Relaxed structures: Fm-3m TaC(100) on C2/c LuNbO4(110)

6 cells of TaC(100) on 2 of LuNbO4(110), with [01-1] along [1-10]; the film is strained by +2.9% and −2.7% in the plane and +0.2% along its normal. The learned potential PET-MAD placed the film on the substrate, for up to three pairs of terminations. DFT then relaxed up to 6 Å on each side of the interface, with the rest of the substrate held and the rest of the film rigid, and the same atoms of each slab alone.

The interface (36 C, 16 Lu, 16 Nb, 64 O and 36 Ta atoms), relaxed in r2SCAN+rVV10:
168
Lattice="-2.3364 5.9421 0 -7.7014 -5.9421 0 0 0 44.8" pbc="T T F"
O -6.179 -0.088 6.781
O -1.161 -0.088 6.781
Lu -7.576 -1.725 7.314
Lu -2.557 -1.725 7.314
O -6.718 -3.754 7.399
O -4.036 2.189 7.399
O -6.474 2.716 7.717
O -1.455 2.716 7.717
Nb -7.928 -5.079 8.046
Nb -5.246 0.863 8.046
O -8.918 -0.456 8.4
O -3.899 -0.456 8.4
O -6.52 -1.672 9.072
O -3.837 4.271 9.072
Nb -5.32 -3.134 9.204
Nb -2.637 2.808 9.204
O -6.373 0.99 9.642
O -1.354 0.99 9.642
O -6.509 -4.338 10.092
O -3.826 1.604 10.092
O -4.173 -2.398 10.47
Lu -7.922 -0.463 10.486
Lu -2.903 -0.463 10.486
O -1.491 3.544 10.47
Lu -8.068 -3.948 11.665
O -6.819 -2.035 11.681
Lu -5.386 1.994 11.665
O -4.136 3.907 11.681
O -9.453 -0.109 12.099
O -4.435 -0.109 12.099
O -6.944 0.505 12.394
O -1.925 0.505 12.394
Nb -5.581 -1.422 12.9
Nb -2.899 4.52 12.9
O -4.37 -2.797 13.202
O -1.688 3.146 13.202
O -6.966 -3.868 13.618
O -4.283 2.074 13.618
Nb -8.091 0.7 13.921
Nb -3.072 0.7 13.921
O -6.728 -1.228 14.426
O -1.71 -1.228 14.426
O -9.238 -0.614 14.722
O -4.219 -0.614 14.722
Lu -8.264 -2.716 15.136
Lu -5.581 3.226 15.136
O -6.88 1.321 15.183
O -1.861 1.321 15.183
O -7.139 -4.277 16.28
Lu -5.755 -0.239 16.327
Lu -0.736 -0.239 16.327
O -4.456 1.666 16.28
O -4.781 -2.341 16.741
O -2.098 3.601 16.741
O -7.29 -1.727 17.036
O -2.271 -1.727 17.036
Nb -5.928 -3.655 17.542
Nb -3.245 2.288 17.542
O -7.053 0.913 17.844
O -2.034 0.913 17.844
O -9.648 -0.159 18.26
O -4.629 -0.159 18.26
Nb -8.437 -1.533 18.562
Nb -3.418 -1.533 18.562
O -7.074 -3.46 19.068
O -4.392 2.482 19.068
O -1.885 3.096 19.349
O -4.561 -2.856 19.359
Lu -0.927 1.015 19.742
O -2.214 -0.914 19.829
Lu -5.929 0.987 19.806
O -7.253 -0.911 19.85
O -4.787 -0.624 20.896
Lu -3.44 3.421 20.929
O -2.201 5.395 20.911
Lu -6.035 -2.468 21.02
O -2.458 1.356 21.302
O -7.486 1.412 21.387
O -7.616 -3.917 21.721
O -4.957 1.979 21.668
Nb -3.547 0.026 22.142
Nb -8.663 0.122 22.096
O -2.46 -1.496 22.496
O -7.353 -1.175 22.464
O -2.268 3.523 22.826
O -4.954 -2.471 23.17
Nb -1.054 2.139 23.261
Nb -5.79 2.278 23.407
O -4.789 0.277 23.507
O -9.579 0.343 23.738
O -2.124 0.701 23.817
Lu -3.402 4.728 24.173
Lu -6.32 -1.052 24.268
O -8.005 -2.774 24.616
O -6.794 1.132 24.585
O -4.414 2.788 24.566
C -2.905 4.361 26.577
C -7.6 -0.655 26.697
C -4.663 0.341 26.699
C -1.695 1.343 26.728
C -6.429 -3.617 26.773
Ta -8.424 -2.676 26.777
C -3.534 -2.587 26.794
Ta -6.758 1.34 26.779
Ta -3.876 2.388 26.763
Ta -7.297 -5.599 26.903
Ta -5.497 -1.653 27.031
Ta -2.684 -0.556 26.957
C -7.372 -5.592 28.969
C -8.488 -2.621 28.96
C -5.537 -1.629 29.048
Ta -7.622 -0.644 29.008
C -2.612 -0.62 28.998
Ta -4.725 0.43 29.05
C -6.751 1.348 28.981
Ta -1.776 1.416 29.008
C -3.764 2.348 28.953
Ta -2.847 4.285 28.973
Ta -6.44 -3.633 29.061
Ta -5.753 3.268 29.052
Ta -7.327 -5.589 31.178
Ta -8.547 -2.607 31.181
Ta -5.58 -1.619 31.219
C -7.62 -0.637 31.244
Ta -2.588 -0.634 31.191
C -4.66 0.353 31.247
Ta -6.722 1.346 31.207
C -1.703 1.343 31.234
Ta -3.765 2.334 31.191
C -2.882 4.325 31.223
C -6.457 -3.602 31.258
C -3.506 -2.606 31.25
C -7.351 -5.584 33.447
Ta -6.457 -3.604 33.447
C -8.519 -2.613 33.447
Ta -3.501 -2.613 33.447
C -5.563 -1.623 33.447
Ta -7.625 -0.633 33.447
C -2.606 -0.633 33.447
Ta -4.669 0.358 33.447
C -6.731 1.348 33.447
Ta -1.712 1.348 33.447
C -3.775 2.339 33.447
Ta -2.881 4.319 33.447
Ta -7.352 -5.585 35.618
Ta -8.52 -2.614 35.618
Ta -5.563 -1.624 35.618
Ta -2.607 -0.634 35.618
Ta -6.732 1.347 35.618
Ta -3.775 2.338 35.618
C -6.458 -3.604 35.694
C -3.502 -2.614 35.694
C -7.627 -0.633 35.694
C -4.67 0.357 35.694
C -1.714 1.348 35.694
C -2.882 4.319 35.694
Ta -6.454 -3.601 37.75
Ta -3.497 -2.611 37.75
Ta -7.622 -0.63 37.75
Ta -4.665 0.36 37.75
Ta -1.709 1.351 37.75
Ta -2.877 4.322 37.75
C -7.348 -5.583 37.976
C -8.516 -2.612 37.976
C -5.56 -1.622 37.976
C -2.603 -0.632 37.976
C -6.728 1.349 37.976
C -3.771 2.339 37.976

The strained slab of Fm-3m TaC(100) alone (36 C and 36 Ta atoms), relaxed in r2SCAN+rVV10:
72
Lattice="-2.3364 5.9421 0 -7.7014 -5.9421 0 0 0 25.6" pbc="T T F"
C -6.472 -3.613 7.169
C -3.515 -2.623 7.169
C -7.64 -0.642 7.169
C -4.684 0.348 7.169
C -1.727 1.339 7.169
C -2.895 4.31 7.169
Ta -7.366 -5.594 7.374
Ta -8.534 -2.623 7.374
Ta -5.578 -1.633 7.374
Ta -2.621 -0.642 7.373
Ta -6.746 1.339 7.374
Ta -3.789 2.329 7.374
C -7.366 -5.594 9.443
C -8.534 -2.623 9.443
C -5.578 -1.633 9.443
C -2.621 -0.642 9.443
C -6.746 1.338 9.443
C -3.79 2.329 9.443
Ta -6.472 -3.613 9.506
Ta -3.516 -2.623 9.506
Ta -7.64 -0.642 9.506
Ta -4.684 0.348 9.506
Ta -1.727 1.338 9.506
Ta -2.896 4.309 9.506
Ta -7.367 -5.594 11.657
C -6.473 -3.613 11.71
Ta -8.535 -2.623 11.657
C -3.516 -2.623 11.71
Ta -5.578 -1.632 11.657
C -7.641 -0.642 11.71
Ta -2.622 -0.642 11.657
C -4.684 0.348 11.71
Ta -6.747 1.339 11.657
C -1.728 1.339 11.71
Ta -3.79 2.329 11.657
C -2.896 4.31 11.71
C -7.366 -5.593 13.91
Ta -6.472 -3.613 13.91
C -8.534 -2.622 13.91
Ta -3.515 -2.622 13.91
C -5.578 -1.632 13.91
Ta -7.64 -0.642 13.91
C -2.621 -0.642 13.91
Ta -4.683 0.349 13.91
C -6.746 1.339 13.91
Ta -1.727 1.339 13.91
C -3.789 2.329 13.91
Ta -2.895 4.31 13.91
Ta -7.366 -5.594 16.082
Ta -8.535 -2.623 16.082
Ta -5.578 -1.633 16.082
Ta -2.622 -0.643 16.082
Ta -6.746 1.338 16.082
Ta -3.79 2.328 16.082
C -6.473 -3.613 16.158
C -3.517 -2.623 16.158
C -7.641 -0.642 16.158
C -4.685 0.348 16.158
C -1.728 1.339 16.158
C -2.897 4.31 16.158
Ta -6.468 -3.61 18.214
Ta -3.512 -2.62 18.214
Ta -7.637 -0.639 18.214
Ta -4.68 0.351 18.214
Ta -1.724 1.341 18.214
Ta -2.892 4.312 18.214
C -7.363 -5.593 18.439
C -8.531 -2.622 18.439
C -5.574 -1.631 18.439
C -2.618 -0.641 18.439
C -6.742 1.34 18.439
C -3.786 2.33 18.439
